Relaxed crystal structures

SbPoCl (P63mc), relaxed in r2SCAN+rVV10:
{"group": "P6_3mc", "cell": {"a": 4.219, "c": 12.374}, "sites": [["Sb", "2b", "1/3", "2/3", 0], ["Po", "2b", "1/3", "2/3", 0.3562], ["Cl", "2a", 0, 0, 0.1404]]}

ZrS2 (P63mc), relaxed in r2SCAN+rVV10:
{"group": "P6_3mc", "cell": {"a": 3.677, "c": 11.852}, "sites": [["Zr", "2b", "1/3", "2/3", 0], ["S", "2b", "1/3", "2/3", 0.3785], ["S", "2a", 0, 0, 0.1216]]}

WSeS (P63mc), relaxed in r2SCAN+rVV10:
{"group": "P6_3mc", "cell": {"a": 3.237, "c": 12.952}, "sites": [["W", "2a", 0, 0, 0], ["S", "2b", "1/3", "2/3", 0.1179], ["Se", "2b", "1/3", "2/3", 0.8689]]}

ThS2 (P63mc), relaxed in r2SCAN+rVV10:
{"group": "P6_3mc", "cell": {"a": 4.252, "c": 10.956}, "sites": [["Th", "2b", "1/3", "2/3", 0], ["S", "2b", "1/3", "2/3", 0.3759], ["S", "2a", 0, 0, 0.119]]}

HfOS (P63mc), relaxed in r2SCAN+rVV10:
{"group": "P6_3mc", "cell": {"a": 3.42, "c": 10.096}, "sites": [["Hf", "2b", "1/3", "2/3", 0], ["O", "2b", "1/3", "2/3", 0.4273], ["S", "2a", 0, 0, 0.1584]]}

Sc2C (P63mc), relaxed in r2SCAN+rVV10:
{"group": "P6_3mc", "cell": {"a": 3.334, "c": 11.064}, "sites": [["C", "2b", "1/3", "2/3", 0], ["Sc", "2b", "1/3", "2/3", 0.3845], ["Sc", "2a", 0, 0, 0.1063]]}
